Relaxed surfaces of Sr2Ca2TiMnGe2O12 (P1)

Miller indices refer to the conventional cell with roughly a = 7.6 Å, b = 7.6 Å, c = 7.6 Å, alpha = 89.9°, beta = 90.0°, gamma = 90.0°. A slab's termination, or an adsorbate's site, needn't be the most stable one. Unless it was free, the lattice is the bulk crystal's, which may come from another functional.

A (100) slab (8 Ca, 8 Ge, 4 Mn, 48 O, 8 Sr and 4 Ti atoms), relaxed in r2SCAN with the first 37 atoms held:
80
Lattice="7.5932 0 0 -0.0153 7.5949 0 0 0 28.895" pbc="T T F"
O 0.907 2.78 11.526
O 2.667 4.798 11.506
O 4.725 6.547 11.559
Ge 6.631 2.839 11.711
Ti 2.843 2.854 11.714
Ge 2.823 6.641 11.712
Mn 6.635 6.655 11.709
O 2.922 0.908 11.861
O 4.769 3.014 11.925
O 6.728 4.763 11.889
O 0.93 6.838 11.913
Ca 1.031 0.968 13.619
Sr 4.764 0.952 13.591
O 6.85 2.628 13.562
O 2.656 2.963 13.629
Sr 0.965 4.812 13.609
Ca 4.845 4.848 13.585
O 3.03 6.406 13.596
O 6.475 6.791 13.601
O 2.929 0.945 15.3
O 4.702 3.023 15.266
O 6.71 4.798 15.336
O 0.928 6.828 15.288
Ti 6.629 2.847 15.495
Ge 2.846 2.858 15.493
Mn 2.827 6.642 15.493
Ge 6.637 6.653 15.496
O 4.728 6.553 15.64
O 6.481 0.908 15.69
O 0.971 2.775 15.664
O 2.644 4.762 15.727
O 3.075 2.651 17.344
Ca 4.678 0.814 17.375
Sr 0.911 0.905 17.385
Sr 4.702 4.747 17.38
O 6.846 6.426 17.38
O 2.728 6.841 17.382
O 4.696 2.838 7.702
O 6.645 4.797 7.741
O 2.884 0.925 7.78
O 0.948 6.59 7.839
Ti 6.57 2.895 7.947
O 6.63 0.879 7.985
Ge 2.856 2.823 8.012
O 1.011 2.854 7.98
Ge 6.637 6.63 8.036
Mn 2.796 6.679 8.012
O 2.825 4.726 8.102
O 4.758 6.652 8.092
Ca 4.718 0.865 9.633
Ca 0.959 4.745 9.598
Sr 0.915 0.939 9.731
O 3.072 2.645 9.808
O 6.507 2.989 9.774
Sr 4.71 4.776 9.765
O 2.728 6.824 9.801
O 6.846 6.421 9.85
O 6.444 0.966 11.43
O 6.502 2.987 17.448
Ca 0.896 4.697 17.365
O 6.473 0.945 19.147
O 0.905 2.759 19.138
O 2.677 4.796 19.135
O 4.744 6.542 19.147
Ge 6.625 2.87 19.326
Ge 2.817 6.654 19.324
Mn 6.643 6.654 19.313
O 2.952 0.912 19.398
Ti 2.848 2.854 19.351
O 6.753 4.772 19.44
O 4.768 3.031 19.5
O 0.931 6.832 19.475
Ca 0.884 1.085 20.884
Ca 4.79 4.942 20.881
Sr 4.788 0.95 21.101
Sr 0.96 4.794 21.124
O 6.797 2.712 21.186
O 2.656 2.866 21.216
O 3.003 6.493 21.18
O 6.512 6.711 21.189
